Relaxed surfaces of HfSiGe (Cmcm)

Miller indices refer to the conventional cell with roughly a = 3.7 Å, b = 14.8 Å, c = 3.7 Å. A slab's termination, or an adsorbate's site, needn't be the most stable one. Unless it was free, the lattice is the bulk crystal's, which may come from another functional.

A (021) slab (6 Ge, 6 Hf and 6 Si atoms), relaxed in RPBE:
18
Lattice="3.7989 0 0 1.8995 8.3242 0 0 0 24.0757" pbc="T T F"
Ge 3.799 1.999 7.64
Si 3.799 5.776 7.585
Hf 1.899 7.531 8.604
Hf 1.899 4.104 8.871
Ge 1.899 1.282 9.322
Si 3.799 6.025 9.929
Si 3.799 3.778 10.83
Ge 3.799 0.359 11.199
Hf 1.899 5.88 11.893
Hf 1.899 2.331 12.183
Ge 3.799 7.852 12.876
Si 3.799 4.433 13.246
Si 3.799 2.186 14.147
Ge 1.899 6.929 14.753
Hf 1.899 4.107 15.205
Hf 1.899 0.68 15.472
Ge 3.799 6.212 16.436
Si 3.799 2.435 16.49

A (021) slab with H added as an adsorbate (12 Ge, 1 H, 12 Hf and 12 Si atoms), relaxed in RPBE with the first 22 atoms held:
37
Lattice="7.5978 0 0 1.8995 8.3242 0 0 0 24.0757" pbc="T T F"
Si 3.799 5.776 6.335
Si 7.598 5.776 6.335
Ge 3.799 1.999 6.39
Ge 7.598 1.999 6.39
Hf 1.899 7.531 7.354
Hf 5.698 7.531 7.354
Hf 1.899 4.104 7.621
Hf 5.698 4.104 7.621
Ge 1.899 1.282 8.072
Ge 5.698 1.282 8.072
Si 3.799 6.025 8.679
Si 7.598 6.025 8.679
Si 3.799 3.778 9.58
Si 7.598 3.778 9.58
Ge 3.799 0.359 9.949
Ge 7.598 0.359 9.949
Hf 1.899 5.88 10.643
Hf 5.698 5.88 10.643
Hf 1.899 2.331 10.933
Hf 5.698 2.331 10.933
Ge 3.799 7.852 11.626
Ge 7.598 7.852 11.626
Si 3.797 4.421 11.975
Si 7.596 4.427 12.014
Si 3.797 2.174 12.897
Si 7.598 2.183 12.914
Ge 1.895 6.928 13.469
Ge 5.698 6.935 13.509
Hf 1.95 4.125 13.97
Hf 5.638 4.126 13.969
Hf 1.894 0.682 14.187
Hf 5.708 0.679 14.177
Si 3.799 2.413 15.247
Ge 7.619 6.24 15.189
Ge 3.787 6.251 15.179
Si 7.593 2.702 15.282
H 7.589 1.062 15.481
